Relaxed structures from a DFT study of Au at the Σ5 (310)[001] symmetric tilt grain boundary in fcc Cu

They can include metastable forms and reference structures, such as a clean host or a free molecule. Learned potentials proposed many of the starting structures, and made any amorphous part.

A periodic cell (AuCu159), relaxed in r2SCAN with the first 24 atoms held:
160
Lattice="7.1513 5.6536 0 -7.1513 5.6536 0 0 0 23.2678" pbc="T T T"
Cu 0.894 0.896 0
Cu -4.469 4.713 0
Cu -0.894 4.713 0
Cu 2.682 4.714 0
Cu -2.682 6.549 0
Cu 0.894 6.549 0
Cu 4.47 6.549 0
Cu -0.894 10.367 0
Cu -2.681 3.13 1.147
Cu 0.894 3.131 1.147
Cu -2.682 8.784 1.147
Cu 0.894 8.784 1.147
Cu -0.894 1.404 1.563
Cu -4.469 7.059 1.563
Cu -0.894 7.058 1.563
Cu 2.682 7.058 1.563
Cu -0.894 1.404 21.704
Cu -4.469 7.059 21.704
Cu -0.894 7.058 21.704
Cu 2.682 7.058 21.704
Cu -2.681 3.13 22.12
Cu 0.894 3.131 22.12
Cu -2.682 8.784 22.12
Cu 0.894 8.784 22.12
Cu -6.257 5.357 2.096
Cu -2.681 5.357 2.097
Cu 0.894 5.358 2.097
Cu 4.47 5.357 2.097
Cu -4.469 3.697 2.703
Cu -0.893 3.697 2.703
Cu 2.682 3.697 2.703
Cu -0.893 9.351 2.703
Cu 0.894 1.956 3.287
Cu -2.681 7.61 3.288
Cu 0.894 7.61 3.287
Cu 4.47 7.61 3.287
Cu -4.468 5.934 3.825
Cu -0.893 5.934 3.825
Cu 2.682 5.934 3.824
Cu 6.259 5.934 3.824
Cu -2.681 4.242 4.386
Cu 0.894 4.243 4.386
Cu 4.471 4.243 4.385
Cu 0.896 9.897 4.386
Cu -0.893 2.544 4.966
Cu 2.684 2.544 4.966
Cu -0.892 8.198 4.966
Cu 2.685 8.198 4.966
Cu 0.897 0.846 5.532
Cu -2.681 6.498 5.533
Cu 0.894 6.499 5.532
Cu 4.471 6.498 5.531
Cu -4.464 4.811 6.088
Cu -0.894 4.811 6.088
Cu 2.684 4.812 6.083
Cu -0.89 10.466 6.083
Cu 0.894 3.112 6.65
Cu -2.68 8.766 6.649
Cu 0.898 8.766 6.649
Cu -2.68 3.112 6.655
Cu -0.894 1.413 7.231
Cu -4.463 7.068 7.234
Cu -0.894 7.067 7.234
Cu 2.688 7.066 7.231
Cu -6.251 5.377 7.788
Cu -2.679 5.378 7.803
Cu 0.893 5.377 7.788
Cu 4.473 5.375 7.793
Cu -4.463 3.697 8.336
Cu -0.893 3.697 8.336
Cu 2.687 3.702 8.325
Cu -0.891 9.356 8.325
Cu 0.895 1.959 8.907
Cu -2.678 7.63 8.918
Cu 0.901 7.612 8.906
Cu 4.473 7.608 8.924
Cu 2.683 5.949 9.517
Cu 6.264 5.949 9.517
Cu -4.478 5.953 9.526
Cu -0.879 5.952 9.526
Cu 0.9 4.257 10.042
Cu 0.896 9.91 10.042
Cu -2.678 4.226 10.061
Cu 4.474 4.268 10.067
Cu -0.878 2.51 10.482
Cu 2.65 2.56 10.475
Cu -0.853 8.213 10.475
Cu 2.674 8.164 10.482
Cu 0.894 0.945 11.633
Cu -4.501 4.713 11.631
Cu -0.853 4.713 11.631
Cu 2.676 4.783 11.632
Au -2.678 6.631 11.633
Cu 0.902 6.598 11.634
Cu 4.474 6.605 11.632
Cu -0.878 10.436 11.632
Cu -0.877 2.512 12.785
Cu 2.651 2.561 12.792
Cu -0.852 8.214 12.792
Cu 2.676 8.166 12.784
Cu -2.677 4.227 13.203
Cu 0.901 4.258 13.222
Cu 4.475 4.268 13.196
Cu 0.897 9.911 13.222
Cu 2.684 5.949 13.748
Cu 6.264 5.949 13.748
Cu -4.477 5.952 13.74
Cu -0.878 5.952 13.74
Cu -2.676 7.63 14.347
Cu 4.475 7.609 14.341
Cu 0.896 1.96 14.358
Cu 0.902 7.613 14.359
Cu -4.462 3.698 14.93
Cu -0.893 3.698 14.93
Cu 2.687 3.703 14.942
Cu -0.891 9.357 14.942
Cu -6.25 5.378 15.477
Cu -2.678 5.379 15.463
Cu 0.894 5.377 15.477
Cu 4.474 5.376 15.472
Cu -0.893 1.413 16.035
Cu -4.462 7.068 16.032
Cu -0.894 7.068 16.032
Cu 2.688 7.066 16.035
Cu -2.678 3.113 16.611
Cu 0.895 3.113 16.616
Cu -2.678 8.767 16.616
Cu 0.899 8.767 16.616
Cu -4.464 4.812 17.179
Cu -0.895 4.812 17.179
Cu 2.683 4.813 17.184
Cu -0.891 10.467 17.184
Cu 0.898 0.846 17.733
Cu -2.679 6.498 17.732
Cu 0.896 6.5 17.733
Cu 4.473 6.499 17.735
Cu -0.893 2.544 18.3
Cu 2.684 2.545 18.3
Cu -0.892 8.198 18.3
Cu 2.684 8.198 18.3
Cu -2.68 4.243 18.88
Cu 0.894 4.244 18.88
Cu 4.471 4.244 18.881
Cu 0.896 9.898 18.881
Cu -4.468 5.934 19.442
Cu -0.893 5.934 19.442
Cu 2.682 5.935 19.443
Cu 6.259 5.935 19.443
Cu 0.895 1.957 19.979
Cu -2.681 7.611 19.979
Cu 0.895 7.611 19.979
Cu 4.471 7.61 19.979
Cu -4.469 3.697 20.565
Cu -0.894 3.697 20.565
Cu 2.681 3.697 20.564
Cu -0.893 9.351 20.565
Cu -6.255 5.358 21.169
Cu -2.681 5.358 21.169
Cu 0.895 5.358 21.169
Cu 4.471 5.358 21.169

A periodic cell (AuCu159), relaxed in r2SCAN with the first 24 atoms held:
160
Lattice="7.1513 5.6536 0 -7.1513 5.6536 0 0 0 23.2678" pbc="T T T"
Cu 0.894 0.896 0
Cu -4.469 4.713 0
Cu -0.894 4.713 0
Cu 2.682 4.714 0
Cu -2.682 6.549 0
Cu 0.894 6.549 0
Cu 4.47 6.549 0
Cu -0.894 10.367 0
Cu -2.681 3.13 1.147
Cu 0.894 3.131 1.147
Cu -2.682 8.784 1.147
Cu 0.894 8.784 1.147
Cu -0.894 1.404 1.563
Cu -4.469 7.059 1.563
Cu -0.894 7.058 1.563
Cu 2.682 7.058 1.563
Cu -0.894 1.404 21.704
Cu -4.469 7.059 21.704
Cu -0.894 7.058 21.704
Cu 2.682 7.058 21.704
Cu -2.681 3.13 22.12
Cu 0.894 3.131 22.12
Cu -2.682 8.784 22.12
Cu 0.894 8.784 22.12
Cu -6.255 5.358 2.092
Cu -2.679 5.357 2.096
Cu 0.892 5.357 2.096
Cu 4.468 5.358 2.092
Cu -4.466 3.698 2.699
Cu -0.893 3.695 2.703
Cu 2.679 3.698 2.7
Cu -0.893 9.355 2.696
Cu 0.893 1.954 3.285
Cu -2.682 7.611 3.283
Cu 0.895 7.611 3.283
Cu 4.47 7.608 3.285
Cu -4.465 5.933 3.82
Cu -0.893 5.933 3.824
Cu 2.679 5.933 3.82
Cu 6.258 5.934 3.819
Cu -2.676 4.239 4.386
Cu 0.89 4.238 4.386
Cu 4.465 4.247 4.375
Cu 0.901 9.901 4.374
Cu -0.891 8.208 4.949
Cu -0.892 2.537 4.97
Cu 2.68 2.543 4.96
Cu 2.688 8.197 4.959
Cu 0.9 0.841 5.528
Cu -2.679 6.499 5.523
Cu 0.894 6.499 5.524
Cu 4.466 6.495 5.529
Cu -4.454 4.81 6.08
Cu -0.891 4.802 6.09
Cu 2.672 4.81 6.081
Cu -0.891 10.472 6.072
Cu -2.687 8.781 6.625
Cu 0.904 8.781 6.626
Cu -2.679 3.1 6.657
Cu 0.895 3.099 6.657
Cu -0.891 1.399 7.235
Cu -4.458 7.068 7.227
Cu -0.89 7.094 7.186
Cu 2.677 7.067 7.227
Cu -6.231 5.376 7.785
Cu -2.685 5.369 7.785
Cu 0.902 5.368 7.785
Cu 4.451 5.375 7.786
Cu -0.89 3.642 8.339
Cu -4.455 3.701 8.34
Cu 2.675 3.701 8.34
Cu -0.889 9.385 8.306
Cu 0.923 1.929 8.938
Cu 4.448 7.582 8.938
Cu -2.687 7.695 8.877
Cu 0.909 7.694 8.877
Cu 6.262 5.941 9.496
Cu -4.414 5.956 9.535
Cu 2.635 5.955 9.536
Au -0.89 5.991 9.627
Cu -2.7 4.161 10.099
Cu 0.92 4.161 10.1
Cu 4.457 4.316 10.067
Cu 0.917 9.97 10.066
Cu -0.89 2.461 10.502
Cu 2.738 2.52 10.503
Cu 2.635 8.173 10.503
Cu -0.888 8.341 10.507
Cu 0.948 0.964 11.633
Cu -4.452 4.764 11.649
Cu 2.675 4.764 11.649
Cu 4.425 6.616 11.634
Cu -0.89 4.639 11.72
Cu -0.888 10.506 11.65
Cu -2.67 6.595 11.766
Cu 0.891 6.592 11.765
Cu -0.889 2.463 12.808
Cu 2.689 2.529 12.8
Cu -0.888 8.205 12.799
Cu 2.685 8.182 12.8
Cu -2.689 4.228 13.243
Cu 0.912 4.229 13.242
Cu 4.477 4.258 13.206
Cu 0.898 9.912 13.206
Cu -0.89 5.954 13.749
Cu -4.461 5.949 13.753
Cu 2.682 5.949 13.753
Cu 6.262 5.931 13.793
Cu 0.906 1.947 14.365
Cu -2.673 7.613 14.355
Cu 0.896 7.613 14.355
Cu 4.468 7.6 14.366
Cu -4.472 3.694 14.948
Cu -0.89 3.69 14.935
Cu 2.693 3.694 14.948
Cu -0.89 9.345 14.951
Cu -6.248 5.368 15.484
Cu -2.676 5.372 15.481
Cu 0.896 5.372 15.482
Cu 4.468 5.367 15.485
Cu -0.89 1.411 16.048
Cu -4.462 7.062 16.044
Cu -0.89 7.062 16.043
Cu 2.682 7.062 16.044
Cu -2.679 3.108 16.62
Cu 0.898 3.108 16.62
Cu -2.677 8.76 16.625
Cu 0.896 8.76 16.625
Cu -4.466 4.808 17.19
Cu -0.891 4.805 17.185
Cu 2.683 4.808 17.19
Cu -0.892 10.463 17.19
Cu 0.898 0.842 17.74
Cu -2.677 6.494 17.74
Cu 0.896 6.494 17.74
Cu 4.471 6.495 17.74
Cu -0.892 2.542 18.307
Cu 2.684 2.542 18.307
Cu -0.892 8.195 18.308
Cu 2.683 8.195 18.307
Cu -2.679 4.24 18.885
Cu 0.895 4.24 18.885
Cu 4.471 4.241 18.886
Cu 0.895 9.895 18.886
Cu -4.467 5.932 19.447
Cu -0.893 5.931 19.446
Cu 2.682 5.932 19.447
Cu 6.259 5.933 19.447
Cu 0.895 1.955 19.983
Cu -2.68 7.609 19.983
Cu 0.895 7.609 19.983
Cu 4.471 7.609 19.982
Cu -4.469 3.697 20.569
Cu -0.894 3.696 20.569
Cu 2.682 3.697 20.568
Cu -0.894 9.351 20.569
Cu -6.256 5.358 21.172
Cu -2.68 5.357 21.172
Cu 0.895 5.357 21.172
Cu 4.47 5.357 21.172

A periodic cell (AuCu159), relaxed in r2SCAN with the first 24 atoms held:
160
Lattice="7.1513 5.6536 0 -7.1513 5.6536 0 0 0 23.2678" pbc="T T T"
Cu 0.894 0.896 0
Cu -4.469 4.713 0
Cu -0.894 4.713 0
Cu 2.682 4.714 0
Cu -2.682 6.549 0
Cu 0.894 6.549 0
Cu 4.47 6.549 0
Cu -0.894 10.367 0
Cu -2.681 3.13 1.147
Cu 0.894 3.131 1.147
Cu -2.682 8.784 1.147
Cu 0.894 8.784 1.147
Cu -0.894 1.404 1.563
Cu -4.469 7.059 1.563
Cu -0.894 7.058 1.563
Cu 2.682 7.058 1.563
Cu -0.894 1.404 21.704
Cu -4.469 7.059 21.704
Cu -0.894 7.058 21.704
Cu 2.682 7.058 21.704
Cu -2.681 3.13 22.12
Cu 0.894 3.131 22.12
Cu -2.682 8.784 22.12
Cu 0.894 8.784 22.12
Cu -6.257 5.354 2.094
Cu -2.682 5.355 2.094
Cu 0.894 5.355 2.094
Cu 4.47 5.354 2.095
Cu -4.469 3.693 2.699
Cu -0.894 3.693 2.699
Cu 2.682 3.692 2.701
Cu -0.893 9.345 2.701
Cu 0.895 1.949 3.284
Cu -2.681 7.603 3.284
Cu 0.894 7.603 3.284
Cu 4.47 7.602 3.283
Cu -4.468 5.925 3.821
Cu -0.894 5.925 3.82
Cu 2.682 5.924 3.819
Cu 6.26 5.924 3.819
Cu -2.681 4.231 4.379
Cu 0.893 4.232 4.379
Cu 4.471 4.23 4.382
Cu 0.897 9.886 4.379
Cu -0.894 2.53 4.958
Cu 2.685 2.532 4.962
Cu -0.892 8.185 4.962
Cu 2.686 8.184 4.958
Cu 0.897 0.829 5.524
Cu -2.681 6.483 5.527
Cu 0.893 6.483 5.524
Cu 4.471 6.481 5.521
Cu -4.46 4.792 6.078
Cu -0.898 4.792 6.078
Cu 2.684 4.793 6.077
Cu -0.89 10.447 6.077
Cu -2.68 3.09 6.645
Cu 0.889 3.094 6.636
Cu -2.68 8.746 6.65
Cu 0.903 8.747 6.636
Cu -0.896 1.392 7.22
Cu -4.461 7.046 7.224
Cu -0.896 7.046 7.223
Cu 2.69 7.046 7.219
Cu -6.244 5.353 7.774
Cu -2.68 5.352 7.794
Cu 0.886 5.353 7.774
Cu 4.473 5.366 7.773
Cu -4.453 3.671 8.33
Cu -0.904 3.671 8.329
Cu 2.659 3.666 8.31
Cu -0.864 9.318 8.311
Cu 0.888 1.944 8.887
Cu -2.678 7.562 8.931
Cu 0.906 7.598 8.887
Cu 4.473 7.591 8.929
Cu -4.473 5.925 9.512
Cu -0.883 5.924 9.512
Cu 2.622 5.96 9.511
Cu 6.326 5.959 9.512
Cu 0.877 4.225 10.03
Cu 0.92 9.877 10.031
Cu -2.678 4.24 10.081
Au 4.474 4.246 10.168
Cu -0.887 2.511 10.495
Cu 2.608 2.47 10.496
Cu -0.813 8.123 10.497
Cu 2.683 8.164 10.495
Cu -4.486 4.768 11.633
Cu -0.867 4.768 11.633
Cu 0.926 0.986 11.7
Cu 2.557 4.811 11.681
Cu -2.678 6.59 11.65
Cu 0.87 6.641 11.702
Cu 4.475 6.633 11.732
Cu -0.759 10.462 11.681
Cu -0.885 2.545 12.795
Cu 2.694 2.567 12.793
Cu -0.895 8.22 12.794
Cu 2.684 8.198 12.795
Cu -2.676 4.267 13.19
Cu 4.475 4.306 13.176
Cu 0.868 4.264 13.263
Cu 0.931 9.918 13.264
Cu -4.448 5.978 13.736
Cu -0.907 5.978 13.737
Cu 2.673 5.976 13.771
Cu 6.274 5.976 13.769
Cu -2.677 7.65 14.349
Cu 0.908 1.976 14.356
Cu 0.89 7.63 14.356
Cu 4.475 7.628 14.35
Cu -4.449 3.714 14.945
Cu -0.906 3.714 14.945
Cu 2.692 3.724 14.939
Cu -0.896 9.377 14.939
Cu -6.242 5.396 15.488
Cu -2.678 5.396 15.47
Cu 0.887 5.396 15.488
Cu 4.474 5.393 15.473
Cu -0.889 1.429 16.043
Cu -4.459 7.085 16.037
Cu -0.897 7.085 16.037
Cu 2.684 7.083 16.043
Cu -2.678 3.124 16.623
Cu 0.897 3.127 16.615
Cu -2.678 8.783 16.621
Cu 0.897 8.781 16.615
Cu -4.463 4.825 17.188
Cu -0.896 4.825 17.188
Cu 2.683 4.826 17.185
Cu -0.89 10.479 17.185
Cu 0.9 0.858 17.738
Cu -2.679 6.51 17.737
Cu 0.894 6.512 17.738
Cu 4.473 6.508 17.737
Cu -0.891 2.555 18.305
Cu 2.683 2.556 18.303
Cu -0.892 8.21 18.303
Cu 2.682 8.208 18.305
Cu -2.68 4.252 18.886
Cu 0.894 4.252 18.882
Cu 4.471 4.253 18.884
Cu 0.896 9.906 18.883
Cu -4.468 5.942 19.446
Cu -0.893 5.942 19.446
Cu 2.682 5.941 19.444
Cu 6.26 5.941 19.445
Cu 0.896 1.963 19.982
Cu -2.68 7.617 19.98
Cu 0.894 7.617 19.981
Cu 4.471 7.615 19.98
Cu -4.47 3.702 20.569
Cu -0.893 3.702 20.568
Cu 2.682 3.702 20.567
Cu -0.894 9.356 20.568
Cu -6.256 5.36 21.171
Cu -2.681 5.36 21.171
Cu 0.895 5.361 21.171
Cu 4.471 5.36 21.17

A periodic cell (AuCu159), relaxed in r2SCAN with the first 24 atoms held:
160
Lattice="7.1513 5.6536 0 -7.1513 5.6536 0 0 0 23.2678" pbc="T T T"
Cu 0.894 0.896 0
Cu -4.469 4.713 0
Cu -0.894 4.713 0
Cu 2.682 4.714 0
Cu -2.682 6.549 0
Cu 0.894 6.549 0
Cu 4.47 6.549 0
Cu -0.894 10.367 0
Cu -2.681 3.13 1.147
Cu 0.894 3.131 1.147
Cu -2.682 8.784 1.147
Cu 0.894 8.784 1.147
Cu -0.894 1.404 1.563
Cu -4.469 7.059 1.563
Cu -0.894 7.058 1.563
Cu 2.682 7.058 1.563
Cu -0.894 1.404 21.704
Cu -4.469 7.059 21.704
Cu -0.894 7.058 21.704
Cu 2.682 7.058 21.704
Cu -2.681 3.13 22.12
Cu 0.894 3.131 22.12
Cu -2.682 8.784 22.12
Cu 0.894 8.784 22.12
Cu -6.256 5.355 2.09
Cu -2.68 5.354 2.094
Cu 0.892 5.354 2.094
Cu 4.468 5.355 2.09
Cu -4.467 3.693 2.697
Cu -0.894 3.692 2.701
Cu 2.68 3.693 2.697
Cu -0.893 9.348 2.694
Cu 0.893 1.949 3.28
Cu -2.681 7.602 3.281
Cu 0.894 7.602 3.281
Cu 4.471 7.602 3.281
Cu -4.467 5.925 3.817
Cu -0.893 5.925 3.822
Cu 2.681 5.925 3.817
Cu 6.258 5.926 3.813
Cu -2.679 4.231 4.381
Cu 0.892 4.231 4.381
Cu 4.47 4.234 4.369
Cu 0.896 9.887 4.369
Cu -0.892 2.528 4.961
Cu 2.681 2.531 4.952
Cu -0.892 8.189 4.951
Cu 2.686 8.185 4.952
Cu 0.894 0.828 5.518
Cu -2.682 6.484 5.522
Cu 0.897 6.483 5.522
Cu 4.472 6.481 5.518
Cu -4.468 4.791 6.071
Cu -0.892 4.788 6.082
Cu 2.685 4.791 6.071
Cu -0.891 10.455 6.065
Cu -2.682 3.084 6.644
Cu 0.897 3.084 6.643
Cu -2.684 8.758 6.622
Cu 0.899 8.758 6.623
Cu -0.891 1.39 7.227
Cu -4.476 7.045 7.21
Cu -0.891 7.048 7.198
Cu 2.693 7.045 7.21
Cu -2.692 5.337 7.773
Cu 0.909 5.337 7.773
Cu -6.25 5.365 7.78
Cu 4.468 5.365 7.779
Cu -0.891 3.642 8.321
Cu -4.467 3.679 8.329
Cu 2.686 3.679 8.328
Cu -0.891 9.357 8.288
Cu -2.711 7.59 8.835
Cu 0.928 7.59 8.835
Cu 0.914 1.939 8.928
Cu 4.456 7.592 8.929
Cu -0.891 5.834 9.424
Cu -4.454 5.936 9.522
Cu 2.673 5.935 9.521
Cu 6.262 5.956 9.513
Cu 4.466 4.284 10.041
Cu 0.906 9.936 10.041
Cu -2.693 4.218 10.071
Cu 0.913 4.218 10.071
Cu -0.89 2.518 10.486
Cu 2.726 2.507 10.49
Cu 2.646 8.159 10.49
Au -0.892 8.075 10.552
Cu 0.917 0.964 11.63
Cu -4.483 4.749 11.636
Cu -0.889 4.781 11.616
Cu 2.704 4.751 11.636
Cu 4.456 6.618 11.63
Cu -0.888 10.474 11.654
Cu -2.742 6.555 11.819
Cu 0.961 6.557 11.821
Cu -0.888 2.533 12.782
Cu 2.675 2.546 12.796
Cu 2.698 8.198 12.796
Cu -0.887 8.228 12.944
Cu -2.672 4.258 13.203
Cu 0.895 4.258 13.203
Cu 4.475 4.275 13.235
Cu 0.9 9.928 13.236
Cu -4.472 5.959 13.747
Cu 2.692 5.958 13.748
Cu -0.89 5.95 13.755
Cu 6.262 5.967 13.766
Cu 0.896 1.97 14.356
Cu -2.703 7.624 14.384
Cu 0.926 7.623 14.385
Cu 4.478 7.624 14.356
Cu -4.458 3.709 14.946
Cu -0.89 3.7 14.936
Cu 2.679 3.709 14.946
Cu -0.89 9.39 15.002
Cu -6.246 5.39 15.491
Cu -2.677 5.38 15.476
Cu 0.898 5.38 15.477
Cu 4.467 5.39 15.491
Cu -0.89 1.419 16.047
Cu -4.473 7.072 16.049
Cu -0.89 7.078 16.036
Cu 2.693 7.072 16.049
Cu -2.675 3.118 16.623
Cu 0.894 3.117 16.623
Cu -2.687 8.776 16.635
Cu 0.906 8.776 16.635
Cu -4.462 4.818 17.192
Cu -0.892 4.818 17.182
Cu 2.679 4.818 17.192
Cu -0.891 10.48 17.211
Cu 0.898 0.851 17.747
Cu -2.677 6.504 17.736
Cu 0.895 6.504 17.736
Cu 4.472 6.505 17.747
Cu -0.892 2.55 18.309
Cu 2.681 2.55 18.311
Cu -0.892 8.204 18.306
Cu 2.687 8.203 18.311
Cu -2.677 4.248 18.887
Cu 0.893 4.248 18.886
Cu 4.468 4.249 18.892
Cu 0.899 9.902 18.892
Cu -4.465 5.938 19.448
Cu -0.893 5.938 19.445
Cu 2.68 5.938 19.448
Cu 6.259 5.94 19.456
Cu 0.895 1.96 19.985
Cu -2.679 7.613 19.982
Cu 0.894 7.613 19.982
Cu 4.471 7.613 19.985
Cu -4.468 3.701 20.571
Cu -0.894 3.701 20.57
Cu 2.68 3.7 20.57
Cu -0.894 9.354 20.57
Cu -6.254 5.359 21.174
Cu -2.679 5.359 21.173
Cu 0.894 5.36 21.173
Cu 4.469 5.359 21.174

A periodic cell (AuCu159), relaxed in r2SCAN with the first 24 atoms held:
160
Lattice="7.1513 5.6536 0 -7.1513 5.6536 0 0 0 23.2678" pbc="T T T"
Cu 0.894 0.896 0
Cu -4.469 4.713 0
Cu -0.894 4.713 0
Cu 2.682 4.714 0
Cu -2.682 6.549 0
Cu 0.894 6.549 0
Cu 4.47 6.549 0
Cu -0.894 10.367 0
Cu -2.681 3.13 1.147
Cu 0.894 3.131 1.147
Cu -2.682 8.784 1.147
Cu 0.894 8.784 1.147
Cu -0.894 1.404 1.563
Cu -4.469 7.059 1.563
Cu -0.894 7.058 1.563
Cu 2.682 7.058 1.563
Cu -0.894 1.404 21.704
Cu -4.469 7.059 21.704
Cu -0.894 7.058 21.704
Cu 2.682 7.058 21.704
Cu -2.681 3.13 22.12
Cu 0.894 3.131 22.12
Cu -2.682 8.784 22.12
Cu 0.894 8.784 22.12
Cu -6.257 5.356 2.093
Cu -2.681 5.357 2.093
Cu 0.894 5.357 2.093
Cu 4.469 5.356 2.093
Cu -4.47 3.697 2.698
Cu -0.893 3.699 2.693
Cu 2.683 3.697 2.698
Cu -0.893 9.35 2.699
Cu 0.896 1.955 3.278
Cu -2.679 7.608 3.284
Cu 0.892 7.608 3.284
Cu 4.468 7.609 3.278
Cu -4.464 5.932 3.817
Cu -0.893 5.931 3.822
Cu 2.679 5.932 3.817
Cu 6.259 5.933 3.816
Cu -2.679 4.239 4.376
Cu 0.893 4.239 4.376
Cu 4.47 4.241 4.379
Cu 0.896 9.895 4.378
Cu -0.892 2.544 4.947
Cu 2.686 2.541 4.957
Cu -0.892 8.196 4.962
Cu 2.682 8.195 4.957
Cu 0.901 0.845 5.511
Cu -2.676 6.491 5.527
Cu 0.891 6.491 5.527
Cu 4.465 6.499 5.511
Cu -4.458 4.806 6.07
Cu -0.891 4.798 6.083
Cu 2.676 4.806 6.07
Cu -0.891 10.467 6.071
Cu -2.68 3.105 6.639
Cu 0.896 3.105 6.64
Cu -2.682 8.761 6.638
Cu 0.898 8.761 6.639
Cu -0.89 1.429 7.192
Cu -4.458 7.061 7.219
Cu -0.891 7.051 7.223
Cu 2.676 7.061 7.219
Cu 4.456 5.383 7.75
Cu -6.238 5.383 7.75
Cu -2.674 5.359 7.794
Cu 0.891 5.359 7.793
Cu -4.456 3.691 8.313
Cu -0.89 3.686 8.343
Cu 2.677 3.692 8.313
Cu -0.89 9.337 8.299
Cu 0.915 1.964 8.912
Cu -2.669 7.596 8.897
Cu 0.889 7.596 8.898
Cu 4.456 7.617 8.912
Cu 6.262 5.977 9.381
Cu -0.89 5.93 9.529
Cu -4.454 5.954 9.521
Cu 2.674 5.953 9.52
Cu 4.448 4.242 9.955
Cu 0.924 9.894 9.956
Cu -2.693 4.238 10.079
Cu 0.913 4.238 10.079
Cu -0.891 2.504 10.48
Cu 2.725 2.535 10.478
Cu -0.89 8.146 10.472
Cu 2.648 8.187 10.478
Cu 1.007 1.078 11.63
Cu -0.889 4.738 11.632
Cu -4.514 4.761 11.632
Cu 2.737 4.762 11.631
Cu -2.685 6.567 11.633
Cu 0.906 6.567 11.633
Cu 4.366 6.732 11.636
Au -0.889 10.518 11.632
Cu -0.888 2.505 12.787
Cu 2.725 2.535 12.789
Cu -0.888 8.147 12.796
Cu 2.648 8.189 12.79
Cu -2.692 4.238 13.185
Cu 0.915 4.238 13.184
Cu 4.449 4.241 13.308
Cu 0.925 9.896 13.308
Cu -0.89 5.929 13.736
Cu -4.454 5.952 13.745
Cu 2.673 5.952 13.745
Cu 6.261 5.977 13.885
Cu 0.916 1.964 14.354
Cu -2.668 7.596 14.367
Cu 0.89 7.597 14.368
Cu 4.457 7.617 14.353
Cu -0.89 3.686 14.924
Cu -4.457 3.692 14.954
Cu 2.676 3.692 14.953
Cu -0.89 9.337 14.968
Cu -6.237 5.383 15.515
Cu -2.672 5.359 15.471
Cu 0.892 5.359 15.472
Cu 4.456 5.383 15.515
Cu -4.458 7.061 16.046
Cu -0.89 7.051 16.043
Cu 2.677 7.061 16.047
Cu -0.891 1.429 16.074
Cu -2.678 3.106 16.626
Cu 0.897 3.106 16.626
Cu -2.68 8.761 16.627
Cu 0.899 8.761 16.628
Cu -4.458 4.807 17.197
Cu -0.892 4.799 17.184
Cu 2.675 4.806 17.197
Cu -0.892 10.467 17.196
Cu -2.675 6.491 17.738
Cu 0.892 6.491 17.738
Cu 0.903 0.845 17.755
Cu 4.466 6.499 17.755
Cu -0.892 2.544 18.32
Cu 2.686 2.541 18.309
Cu -0.892 8.195 18.304
Cu 2.682 8.195 18.31
Cu -2.678 4.239 18.891
Cu 0.893 4.239 18.891
Cu 4.47 4.241 18.887
Cu 0.896 9.895 18.888
Cu -0.893 5.931 19.445
Cu -4.464 5.932 19.45
Cu 2.679 5.932 19.45
Cu 6.258 5.933 19.451
Cu 0.897 1.955 19.988
Cu -2.679 7.608 19.982
Cu 0.893 7.609 19.982
Cu 4.469 7.609 19.988
Cu -4.47 3.697 20.57
Cu -0.894 3.699 20.575
Cu 2.683 3.697 20.569
Cu -0.894 9.35 20.568
Cu -6.256 5.357 21.173
Cu -2.68 5.358 21.174
Cu 0.895 5.358 21.174
Cu 4.471 5.357 21.173
